Relaxed structures from a DFT study of Br on O's site in Al2O3 (R-3c)

They can include metastable forms and reference structures, such as a clean host or a free molecule. Learned potentials proposed many of the starting structures, and made any amorphous part.

The perfect supercell (76 Al and 114 O atoms), relaxed in DD-r2SCAN:
190
Lattice="4.7596 10.9917 -4.3321 7.1393 -9.6178 -4.3321 -11.8989 -1.374 -4.3321" pbc="T T T"
Al 0 0 -11.071
Al 0 -2.748 -10.589
Al -2.38 1.374 -10.589
Al 2.38 1.374 -10.589
O -3.108 -5.384 -9.747
O -0.923 -4.122 -9.747
O -3.108 -2.86 -9.747
O 1.651 -2.86 -9.747
O -0.728 -1.262 -9.747
O 4.031 -1.262 -9.747
O -3.303 0 -9.747
O 1.457 0 -9.747
O 6.216 0 -9.747
O -0.728 1.262 -9.747
O 4.031 1.262 -9.747
O -3.108 2.86 -9.747
O 1.651 2.86 -9.747
O -0.923 4.122 -9.747
O -3.108 5.384 -9.747
Al -4.76 -5.496 -8.905
Al 0 -5.496 -8.905
Al -2.38 -1.374 -8.905
Al 2.38 -1.374 -8.905
Al 7.139 -1.374 -8.905
Al -4.76 2.748 -8.905
Al 0 2.748 -8.905
Al 4.76 2.748 -8.905
Al -2.38 6.87 -8.905
Al -4.76 -8.244 -8.423
Al -2.38 -4.122 -8.423
Al 2.38 -4.122 -8.423
Al -4.76 0 -8.423
Al 0 0 -8.423
Al 4.76 0 -8.423
Al 9.519 0 -8.423
Al -2.38 4.122 -8.423
Al 2.38 4.122 -8.423
Al -4.76 8.244 -8.423
O -3.837 -9.618 -7.581
O -6.411 -8.356 -7.581
O -1.651 -8.356 -7.581
O -4.031 -6.757 -7.581
O 0.728 -6.757 -7.581
O -6.216 -5.496 -7.581
O -1.457 -5.496 -7.581
O 3.303 -5.496 -7.581
O -4.031 -4.234 -7.581
O 0.728 -4.234 -7.581
O 5.488 -4.234 -7.581
O -6.411 -2.636 -7.581
O -1.651 -2.636 -7.581
O 3.108 -2.636 -7.581
O 7.868 -2.636 -7.581
O -3.837 -1.374 -7.581
O 0.923 -1.374 -7.581
O 5.683 -1.374 -7.581
O 10.442 -1.374 -7.581
O -6.411 -0.112 -7.581
O -1.651 -0.112 -7.581
O 3.108 -0.112 -7.581
O 7.868 -0.112 -7.581
O -4.031 1.486 -7.581
O 0.728 1.486 -7.581
O 5.488 1.486 -7.581
O 10.248 1.486 -7.581
O -6.216 2.748 -7.581
O -1.457 2.748 -7.581
O 3.303 2.748 -7.581
O 8.062 2.748 -7.581
O -4.031 4.01 -7.581
O 0.728 4.01 -7.581
O 5.488 4.01 -7.581
O -6.411 5.608 -7.581
O -1.651 5.608 -7.581
O 3.108 5.608 -7.581
O -3.837 6.87 -7.581
O 0.923 6.87 -7.581
O -6.411 8.131 -7.581
O -1.651 8.131 -7.581
O -4.031 9.73 -7.581
Al -7.139 -6.87 -6.739
Al -2.38 -6.87 -6.739
Al 2.38 -6.87 -6.739
Al -4.76 -2.748 -6.739
Al 0 -2.748 -6.739
Al 4.76 -2.748 -6.739
Al 9.519 -2.748 -6.739
Al -7.139 1.374 -6.739
Al -2.38 1.374 -6.739
Al 2.38 1.374 -6.739
Al 7.139 1.374 -6.739
Al -4.76 5.496 -6.739
Al 0 5.496 -6.739
Al 4.76 5.496 -6.739
Al -2.38 9.618 -6.739
Al 2.38 -9.618 -6.257
Al -4.76 -5.496 -6.257
Al 0 -5.496 -6.257
Al 4.76 -5.496 -6.257
Al -7.139 -1.374 -6.257
Al -2.38 -1.374 -6.257
Al 2.38 -1.374 -6.257
Al 7.139 -1.374 -6.257
Al -9.519 2.748 -6.257
Al -4.76 2.748 -6.257
Al 0 2.748 -6.257
Al 4.76 2.748 -6.257
Al -2.38 6.87 -6.257
Al 2.38 6.87 -6.257
Al 7.139 6.87 -6.257
O 4.031 -9.73 -5.415
O 1.651 -8.131 -5.415
O 6.411 -8.131 -5.415
O -0.923 -6.87 -5.415
O 3.837 -6.87 -5.415
O -3.108 -5.608 -5.415
O 1.651 -5.608 -5.415
O 6.411 -5.608 -5.415
O -5.488 -4.01 -5.415
O -0.728 -4.01 -5.415
O 4.031 -4.01 -5.415
O -8.062 -2.748 -5.415
O -3.303 -2.748 -5.415
O 1.457 -2.748 -5.415
O 6.216 -2.748 -5.415
O -10.248 -1.486 -5.415
O -5.488 -1.486 -5.415
O -0.728 -1.486 -5.415
O 4.031 -1.486 -5.415
O -7.868 0.112 -5.415
O -3.108 0.112 -5.415
O 1.651 0.112 -5.415
O 6.411 0.112 -5.415
O -10.442 1.374 -5.415
O -5.683 1.374 -5.415
O -0.923 1.374 -5.415
O 3.837 1.374 -5.415
O -7.868 2.636 -5.415
O -3.108 2.636 -5.415
O 1.651 2.636 -5.415
O 6.411 2.636 -5.415
O -5.488 4.234 -5.415
O -0.728 4.234 -5.415
O 4.031 4.234 -5.415
O -3.303 5.496 -5.415
O 1.457 5.496 -5.415
O 6.216 5.496 -5.415
O -0.728 6.757 -5.415
O 4.031 6.757 -5.415
O 1.651 8.356 -5.415
O 6.411 8.356 -5.415
O 3.837 9.618 -5.415
Al 4.76 -8.244 -4.573
Al -2.38 -4.122 -4.573
Al 2.38 -4.122 -4.573
Al -9.519 0 -4.573
Al -4.76 0 -4.573
Al 0 0 -4.573
Al 4.76 0 -4.573
Al -2.38 4.122 -4.573
Al 2.38 4.122 -4.573
Al 4.76 8.244 -4.573
Al 2.38 -6.87 -4.091
Al -4.76 -2.748 -4.091
Al 0 -2.748 -4.091
Al 4.76 -2.748 -4.091
Al -7.139 1.374 -4.091
Al -2.38 1.374 -4.091
Al 2.38 1.374 -4.091
Al 0 5.496 -4.091
Al 4.76 5.496 -4.091
O 3.108 -5.384 -3.249
O 0.923 -4.122 -3.249
O -1.651 -2.86 -3.249
O 3.108 -2.86 -3.249
O -4.031 -1.262 -3.249
O 0.728 -1.262 -3.249
O -6.216 0 -3.249
O -1.457 0 -3.249
O 3.303 0 -3.249
O -4.031 1.262 -3.249
O 0.728 1.262 -3.249
O -1.651 2.86 -3.249
O 3.108 2.86 -3.249
O 0.923 4.122 -3.249
O 3.108 5.384 -3.249
Al -2.38 -1.374 -2.407
Al 2.38 -1.374 -2.407
Al 0 2.748 -2.407
Al 0 0 -1.925

The perfect supercell (76 Al and 114 O atoms), relaxed in HISS:
190
Lattice="4.7596 10.9917 -4.3321 7.1393 -9.6178 -4.3321 -11.8989 -1.374 -4.3321" pbc="T T T"
Al 0 0 -11.072
Al 0 -2.748 -10.588
Al -2.38 1.374 -10.588
Al 2.38 1.374 -10.588
O -3.108 -5.384 -9.747
O -0.923 -4.122 -9.747
O -3.108 -2.86 -9.747
O 1.651 -2.86 -9.747
O -0.729 -1.262 -9.747
O 4.031 -1.262 -9.747
O -3.302 0 -9.747
O 1.457 0 -9.747
O 6.217 0 -9.747
O -0.729 1.262 -9.747
O 4.031 1.262 -9.747
O -3.108 2.86 -9.747
O 1.651 2.86 -9.747
O -0.923 4.122 -9.747
O -3.108 5.384 -9.747
Al -4.76 -5.496 -8.906
Al 0 -5.496 -8.906
Al -2.38 -1.374 -8.906
Al 2.38 -1.374 -8.906
Al 7.139 -1.374 -8.906
Al -4.76 2.748 -8.906
Al 0 2.748 -8.906
Al 4.76 2.748 -8.906
Al -2.38 6.87 -8.906
Al -4.76 -8.244 -8.422
Al -2.38 -4.122 -8.422
Al 2.38 -4.122 -8.422
Al -4.76 0 -8.422
Al 0 0 -8.422
Al 4.76 0 -8.422
Al 9.519 0 -8.422
Al -2.38 4.122 -8.422
Al 2.38 4.122 -8.422
Al -4.76 8.244 -8.422
O -3.837 -9.618 -7.581
O -6.411 -8.356 -7.581
O -1.651 -8.356 -7.581
O -4.031 -6.758 -7.581
O 0.729 -6.758 -7.581
O -6.217 -5.496 -7.581
O -1.457 -5.496 -7.581
O 3.302 -5.496 -7.581
O -4.031 -4.234 -7.581
O 0.729 -4.234 -7.581
O 5.488 -4.234 -7.581
O -6.411 -2.636 -7.581
O -1.651 -2.636 -7.581
O 3.108 -2.636 -7.581
O 7.868 -2.636 -7.581
O -3.837 -1.374 -7.581
O 0.923 -1.374 -7.581
O 5.682 -1.374 -7.581
O 10.442 -1.374 -7.581
O -6.411 -0.112 -7.581
O -1.651 -0.112 -7.581
O 3.108 -0.112 -7.581
O 7.868 -0.112 -7.581
O -4.031 1.486 -7.581
O 0.729 1.486 -7.581
O 5.488 1.486 -7.581
O 10.248 1.486 -7.581
O -6.217 2.748 -7.581
O -1.457 2.748 -7.581
O 3.302 2.748 -7.581
O 8.062 2.748 -7.581
O -4.031 4.01 -7.581
O 0.729 4.01 -7.581
O 5.488 4.01 -7.581
O -6.411 5.608 -7.581
O -1.651 5.608 -7.581
O 3.108 5.608 -7.581
O -3.837 6.87 -7.581
O 0.923 6.87 -7.581
O -6.411 8.132 -7.581
O -1.651 8.132 -7.581
O -4.031 9.73 -7.581
Al -7.139 -6.87 -6.74
Al -2.38 -6.87 -6.74
Al 2.38 -6.87 -6.74
Al -4.76 -2.748 -6.74
Al 0 -2.748 -6.74
Al 4.76 -2.748 -6.74
Al 9.519 -2.748 -6.74
Al -7.139 1.374 -6.74
Al -2.38 1.374 -6.74
Al 2.38 1.374 -6.74
Al 7.139 1.374 -6.74
Al -4.76 5.496 -6.74
Al 0 5.496 -6.74
Al 4.76 5.496 -6.74
Al -2.38 9.618 -6.74
Al 2.38 -9.618 -6.256
Al -4.76 -5.496 -6.256
Al 0 -5.496 -6.256
Al 4.76 -5.496 -6.256
Al -7.139 -1.374 -6.256
Al -2.38 -1.374 -6.256
Al 2.38 -1.374 -6.256
Al 7.139 -1.374 -6.256
Al -9.519 2.748 -6.256
Al -4.76 2.748 -6.256
Al 0 2.748 -6.256
Al 4.76 2.748 -6.256
Al -2.38 6.87 -6.256
Al 2.38 6.87 -6.256
Al 7.139 6.87 -6.256
O 4.031 -9.73 -5.415
O 1.651 -8.132 -5.415
O 6.411 -8.132 -5.415
O -0.923 -6.87 -5.415
O 3.837 -6.87 -5.415
O -3.108 -5.608 -5.415
O 1.651 -5.608 -5.415
O 6.411 -5.608 -5.415
O -5.488 -4.01 -5.415
O -0.729 -4.01 -5.415
O 4.031 -4.01 -5.415
O -8.062 -2.748 -5.415
O -3.302 -2.748 -5.415
O 1.457 -2.748 -5.415
O 6.217 -2.748 -5.415
O -10.248 -1.486 -5.415
O -5.488 -1.486 -5.415
O -0.729 -1.486 -5.415
O 4.031 -1.486 -5.415
O -7.868 0.112 -5.415
O -3.108 0.112 -5.415
O 1.651 0.112 -5.415
O 6.411 0.112 -5.415
O -10.442 1.374 -5.415
O -5.682 1.374 -5.415
O -0.923 1.374 -5.415
O 3.837 1.374 -5.415
O -7.868 2.636 -5.415
O -3.108 2.636 -5.415
O 1.651 2.636 -5.415
O 6.411 2.636 -5.415
O -5.488 4.234 -5.415
O -0.729 4.234 -5.415
O 4.031 4.234 -5.415
O -3.302 5.496 -5.415
O 1.457 5.496 -5.415
O 6.217 5.496 -5.415
O -0.729 6.758 -5.415
O 4.031 6.758 -5.415
O 1.651 8.356 -5.415
O 6.411 8.356 -5.415
O 3.837 9.618 -5.415
Al 4.76 -8.244 -4.574
Al -2.38 -4.122 -4.574
Al 2.38 -4.122 -4.574
Al -9.519 0 -4.574
Al -4.76 0 -4.574
Al 0 0 -4.574
Al 4.76 0 -4.574
Al -2.38 4.122 -4.574
Al 2.38 4.122 -4.574
Al 4.76 8.244 -4.574
Al 2.38 -6.87 -4.09
Al -4.76 -2.748 -4.09
Al 0 -2.748 -4.09
Al 4.76 -2.748 -4.09
Al -7.139 1.374 -4.09
Al -2.38 1.374 -4.09
Al 2.38 1.374 -4.09
Al 0 5.496 -4.09
Al 4.76 5.496 -4.09
O 3.108 -5.384 -3.249
O 0.923 -4.122 -3.249
O -1.651 -2.86 -3.249
O 3.108 -2.86 -3.249
O -4.031 -1.262 -3.249
O 0.729 -1.262 -3.249
O -6.217 0 -3.249
O -1.457 0 -3.249
O 3.302 0 -3.249
O -4.031 1.262 -3.249
O 0.729 1.262 -3.249
O -1.651 2.86 -3.249
O 3.108 2.86 -3.249
O 0.923 4.122 -3.249
O 3.108 5.384 -3.249
Al -2.38 -1.374 -2.408
Al 2.38 -1.374 -2.408
Al 0 2.748 -2.408
Al 0 0 -1.924

The perfect supercell (76 Al and 114 O atoms), relaxed in r2SCAN:
190
Lattice="4.7596 10.9917 -4.3321 7.1393 -9.6178 -4.3321 -11.8989 -1.374 -4.3321" pbc="T T T"
Al 0 0 -11.072
Al 0 -2.748 -10.588
Al -2.38 1.374 -10.588
Al 2.38 1.374 -10.588
O -3.109 -5.385 -9.747
O -0.922 -4.122 -9.747
O -3.109 -2.859 -9.747
O 1.651 -2.859 -9.747
O -0.729 -1.263 -9.747
O 4.03 -1.263 -9.747
O -3.301 0 -9.747
O 1.458 0 -9.747
O 6.218 0 -9.747
O -0.729 1.263 -9.747
O 4.03 1.263 -9.747
O -3.109 2.859 -9.747
O 1.651 2.859 -9.747
O -0.922 4.122 -9.747
O -3.109 5.385 -9.747
Al -4.76 -5.496 -8.906
Al 0 -5.496 -8.906
Al -2.38 -1.374 -8.906
Al 2.38 -1.374 -8.906
Al 7.139 -1.374 -8.906
Al -4.76 2.748 -8.906
Al 0 2.748 -8.906
Al 4.76 2.748 -8.906
Al -2.38 6.87 -8.906
Al -4.76 -8.244 -8.422
Al -2.38 -4.122 -8.422
Al 2.38 -4.122 -8.422
Al -4.76 0 -8.422
Al 0 0 -8.422
Al 4.76 0 -8.422
Al 9.519 0 -8.422
Al -2.38 4.122 -8.422
Al 2.38 4.122 -8.422
Al -4.76 8.244 -8.422
O -3.838 -9.618 -7.581
O -6.41 -8.355 -7.581
O -1.651 -8.355 -7.581
O -4.03 -6.759 -7.581
O 0.729 -6.759 -7.581
O -6.218 -5.496 -7.581
O -1.458 -5.496 -7.581
O 3.301 -5.496 -7.581
O -4.03 -4.233 -7.581
O 0.729 -4.233 -7.581
O 5.489 -4.233 -7.581
O -6.41 -2.637 -7.581
O -1.651 -2.637 -7.581
O 3.109 -2.637 -7.581
O 7.868 -2.637 -7.581
O -3.838 -1.374 -7.581
O 0.922 -1.374 -7.581
O 5.681 -1.374 -7.581
O 10.441 -1.374 -7.581
O -6.41 -0.111 -7.581
O -1.651 -0.111 -7.581
O 3.109 -0.111 -7.581
O 7.868 -0.111 -7.581
O -4.03 1.485 -7.581
O 0.729 1.485 -7.581
O 5.489 1.485 -7.581
O 10.248 1.485 -7.581
O -6.218 2.748 -7.581
O -1.458 2.748 -7.581
O 3.301 2.748 -7.581
O 8.061 2.748 -7.581
O -4.03 4.011 -7.581
O 0.729 4.011 -7.581
O 5.489 4.011 -7.581
O -6.41 5.607 -7.581
O -1.651 5.607 -7.581
O 3.109 5.607 -7.581
O -3.838 6.87 -7.581
O 0.922 6.87 -7.581
O -6.41 8.133 -7.581
O -1.651 8.133 -7.581
O -4.03 9.729 -7.581
Al -7.139 -6.87 -6.74
Al -2.38 -6.87 -6.74
Al 2.38 -6.87 -6.74
Al -4.76 -2.748 -6.74
Al 0 -2.748 -6.74
Al 4.76 -2.748 -6.74
Al 9.519 -2.748 -6.74
Al -7.139 1.374 -6.74
Al -2.38 1.374 -6.74
Al 2.38 1.374 -6.74
Al 7.139 1.374 -6.74
Al -4.76 5.496 -6.74
Al 0 5.496 -6.74
Al 4.76 5.496 -6.74
Al -2.38 9.618 -6.74
Al 2.38 -9.618 -6.256
Al -4.76 -5.496 -6.256
Al 0 -5.496 -6.256
Al 4.76 -5.496 -6.256
Al -7.139 -1.374 -6.256
Al -2.38 -1.374 -6.256
Al 2.38 -1.374 -6.256
Al 7.139 -1.374 -6.256
Al -9.519 2.748 -6.256
Al -4.76 2.748 -6.256
Al 0 2.748 -6.256
Al 4.76 2.748 -6.256
Al -2.38 6.87 -6.256
Al 2.38 6.87 -6.256
Al 7.139 6.87 -6.256
O 4.03 -9.729 -5.415
O 1.651 -8.133 -5.415
O 6.41 -8.133 -5.415
O -0.922 -6.87 -5.415
O 3.838 -6.87 -5.415
O -3.109 -5.607 -5.415
O 1.651 -5.607 -5.415
O 6.41 -5.607 -5.415
O -5.489 -4.011 -5.415
O -0.729 -4.011 -5.415
O 4.03 -4.011 -5.415
O -8.061 -2.748 -5.415
O -3.301 -2.748 -5.415
O 1.458 -2.748 -5.415
O 6.218 -2.748 -5.415
O -10.248 -1.485 -5.415
O -5.489 -1.485 -5.415
O -0.729 -1.485 -5.415
O 4.03 -1.485 -5.415
O -7.868 0.111 -5.415
O -3.109 0.111 -5.415
O 1.651 0.111 -5.415
O 6.41 0.111 -5.415
O -10.441 1.374 -5.415
O -5.681 1.374 -5.415
O -0.922 1.374 -5.415
O 3.838 1.374 -5.415
O -7.868 2.637 -5.415
O -3.109 2.637 -5.415
O 1.651 2.637 -5.415
O 6.41 2.637 -5.415
O -5.489 4.233 -5.415
O -0.729 4.233 -5.415
O 4.03 4.233 -5.415
O -3.301 5.496 -5.415
O 1.458 5.496 -5.415
O 6.218 5.496 -5.415
O -0.729 6.759 -5.415
O 4.03 6.759 -5.415
O 1.651 8.355 -5.415
O 6.41 8.355 -5.415
O 3.838 9.618 -5.415
Al 4.76 -8.244 -4.574
Al -2.38 -4.122 -4.574
Al 2.38 -4.122 -4.574
Al -9.519 0 -4.574
Al -4.76 0 -4.574
Al 0 0 -4.574
Al 4.76 0 -4.574
Al -2.38 4.122 -4.574
Al 2.38 4.122 -4.574
Al 4.76 8.244 -4.574
Al 2.38 -6.87 -4.09
Al -4.76 -2.748 -4.09
Al 0 -2.748 -4.09
Al 4.76 -2.748 -4.09
Al -7.139 1.374 -4.09
Al -2.38 1.374 -4.09
Al 2.38 1.374 -4.09
Al 0 5.496 -4.09
Al 4.76 5.496 -4.09
O 3.109 -5.385 -3.249
O 0.922 -4.122 -3.249
O -1.651 -2.859 -3.249
O 3.109 -2.859 -3.249
O -4.03 -1.263 -3.249
O 0.729 -1.263 -3.249
O -6.218 0 -3.249
O -1.458 0 -3.249
O 3.301 0 -3.249
O -4.03 1.263 -3.249
O 0.729 1.263 -3.249
O -1.651 2.859 -3.249
O 3.109 2.859 -3.249
O 0.922 4.122 -3.249
O 3.109 5.385 -3.249
Al -2.38 -1.374 -2.408
Al 2.38 -1.374 -2.408
Al 0 2.748 -2.408
Al 0 0 -1.924

A periodic cell (76 Al, 1 Br and 113 O atoms, charge +3, net moment 2 μB), relaxed in HSE06:
190
Lattice="4.7596 10.9917 -4.3321 7.1393 -9.6178 -4.3321 -11.8989 -1.374 -4.3321" pbc="T T T"
Al 0.042 -0.005 -11.077
Al 0.016 -2.752 -10.598
Al -2.313 1.365 -10.572
Al 2.4 1.374 -10.598
O -3.123 -5.364 -9.75
O 1.66 -2.866 -9.754
O -3.137 -2.811 -9.753
O -0.693 -1.264 -9.768
O -3.297 -0.004 -9.751
O 1.48 -0.004 -9.753
O -0.933 4.1 -9.753
O -0.938 -4.103 -9.743
O 4.042 -1.281 -9.742
O 6.22 -0.037 -9.705
O 4.024 1.247 -9.709
O -0.696 1.263 -9.745
O -3.133 2.805 -9.749
O 1.664 2.861 -9.745
O -3.11 5.36 -9.74
Al 7.14 1.387 -9.149
Al -4.771 -5.514 -8.904
Al -0.011 -5.465 -8.904
Al -2.307 -1.374 -8.938
Al 2.382 -1.391 -8.918
Al 7.159 -1.445 -8.923
Al 0.023 2.745 -8.913
Al -4.79 2.796 -8.925
Al 4.667 2.774 -8.901
Al -2.383 6.857 -8.9
Al -4.757 -0.009 -8.538
Al -4.739 -8.243 -8.425
Al -2.396 -4.128 -8.429
Al 2.381 -4.128 -8.431
Al 4.732 -0.064 -8.416
Al 0.049 0.001 -8.442
Al 9.598 -0.003 -8.399
Al -2.363 4.118 -8.427
Al 2.365 4.143 -8.423
Al -4.744 8.253 -8.42
O 7.839 0.006 -7.683
O 5.614 1.445 -7.685
O 7.971 2.66 -7.681
O -3.831 -9.617 -7.587
O -6.438 -8.37 -7.585
O -1.675 -8.335 -7.597
O -4.045 -6.758 -7.581
O 0.718 -6.75 -7.573
O -6.223 -5.507 -7.578
O -1.471 -5.487 -7.581
O 3.28 -5.53 -7.575
O 5.48 -4.265 -7.584
O -4.043 -4.238 -7.601
O 0.724 -4.234 -7.584
O 3.113 -2.652 -7.591
O -6.423 -2.637 -7.609
O -1.666 -2.627 -7.6
O 7.865 -2.616 -7.573
O 0.94 -1.379 -7.59
O 5.693 -1.398 -7.559
O 10.457 -1.369 -7.562
O -1.618 -0.137 -7.647
O 3.122 -0.125 -7.568
O 0.753 1.488 -7.588
O -1.447 2.739 -7.599
O 3.323 2.739 -7.567
O -6.207 2.77 -7.622
O -4.019 3.975 -7.581
O 0.731 4.009 -7.582
O -6.403 5.61 -7.582
O -1.647 5.599 -7.585
O 3.1 5.611 -7.576
O -3.828 6.863 -7.585
O 0.919 6.878 -7.587
O -6.393 8.13 -7.591
O -1.645 8.132 -7.582
O -4.018 9.735 -7.578
O -3.926 -1.29 -7.481
O -6.285 -0.078 -7.479
O -4.053 1.362 -7.485
O 10.267 1.5 -7.544
O 5.457 4.02 -7.52
Al -4.792 -2.81 -6.751
Al -2.291 1.347 -6.809
Al -7.176 1.442 -6.765
Al -7.143 -6.868 -6.735
Al -2.399 -6.87 -6.741
Al 4.748 -2.782 -6.742
Al 0.026 -2.748 -6.746
Al 9.526 -2.74 -6.739
Al 2.391 1.36 -6.741
Al -4.756 5.511 -6.745
Al 0.004 5.501 -6.747
Al 4.742 5.534 -6.728
Al -2.352 9.604 -6.707
Al 2.285 -6.74 -6.613
Al 7.138 1.366 -6.627
Al -4.768 -5.512 -6.254
Al -0.062 -5.464 -6.255
Al 4.754 -5.514 -6.262
Al -2.307 -1.443 -6.265
Al 2.39 -1.388 -6.271
Al -9.54 2.77 -6.256
Al -4.751 2.822 -6.259
Al 0.046 2.763 -6.271
Al -2.378 6.852 -6.265
Al 2.379 6.873 -6.255
Al 7.141 6.88 -6.254
Al -7.2 -1.389 -6.24
Al 7.106 -1.428 -6.249
Al 4.732 2.809 -6.228
Al -4.742 0.008 -6.015
O -3.309 -2.765 -5.457
O -5.512 -1.503 -5.46
O -7.895 0.144 -5.471
O -3.003 0.087 -5.536
O -5.707 1.439 -5.509
O -0.851 1.351 -5.46
O 6.434 -8.132 -5.421
O 3.8 -6.891 -5.431
O -0.946 -6.848 -5.409
O -3.124 -5.606 -5.415
O 1.601 -5.57 -5.376
O 6.396 -5.626 -5.416
O -5.502 -4.017 -5.427
O -0.747 -3.99 -5.421
O 4.02 -4.034 -5.417
O -8.063 -2.761 -5.416
O 6.203 -2.776 -5.413
O 1.462 -2.747 -5.422
O -10.225 -1.482 -5.427
O -0.693 -1.489 -5.426
O 4.03 -1.514 -5.426
O 1.698 0.112 -5.418
O 6.412 0.104 -5.417
O -10.443 1.386 -5.422
O 3.904 1.375 -5.413
O -3.097 2.592 -5.406
O 1.684 2.634 -5.422
O 6.414 2.634 -5.414
O -7.877 2.67 -5.427
O -5.497 4.249 -5.416
O -0.725 4.213 -5.418
O 4.019 4.261 -5.397
O -3.302 5.47 -5.422
O 1.448 5.5 -5.412
O 6.213 5.517 -5.422
O -0.734 6.733 -5.415
O 4.034 6.77 -5.408
O 1.691 8.343 -5.361
O 6.425 8.36 -5.42
O 3.871 9.628 -5.408
O 4.102 -9.724 -5.324
O 1.581 -8.06 -5.299
Al 4.826 -8.205 -4.575
Al -2.398 -4.113 -4.565
Al 2.377 -4.091 -4.564
Al 4.738 -0.057 -4.586
Al -9.517 0.009 -4.578
Al 0.071 -0.03 -4.58
Al -2.375 4.106 -4.578
Al 2.372 4.137 -4.57
Al 4.792 8.244 -4.578
Al -2.211 1.355 -4.223
Al 0.001 -2.757 -4.091
Al 4.757 -2.773 -4.095
Al -4.781 -2.732 -4.127
Al -7.183 1.418 -4.143
Al 2.394 1.39 -4.095
Al -0.007 5.476 -4.095
Al 4.742 5.521 -4.093
Al 2.319 -6.816 -4.027
O 0.747 -1.262 -3.259
O -6.48 0.012 -3.307
O -1.439 -0.004 -3.261
O 3.333 0.013 -3.261
Br -4.375 0.66 -3.253
O 0.744 1.262 -3.26
O -1.658 2.82 -3.262
O 3.11 2.878 -3.269
O 3.107 -5.39 -3.236
O 0.929 -4.114 -3.248
O -1.625 -2.87 -3.236
O 3.114 -2.864 -3.25
O -3.884 -1.485 -3.195
O 0.918 4.123 -3.249
O 3.099 5.396 -3.243
Al -2.317 -1.39 -2.357
Al 2.383 -1.383 -2.407
Al 0.009 2.745 -2.408
Al 0.035 0.008 -1.932
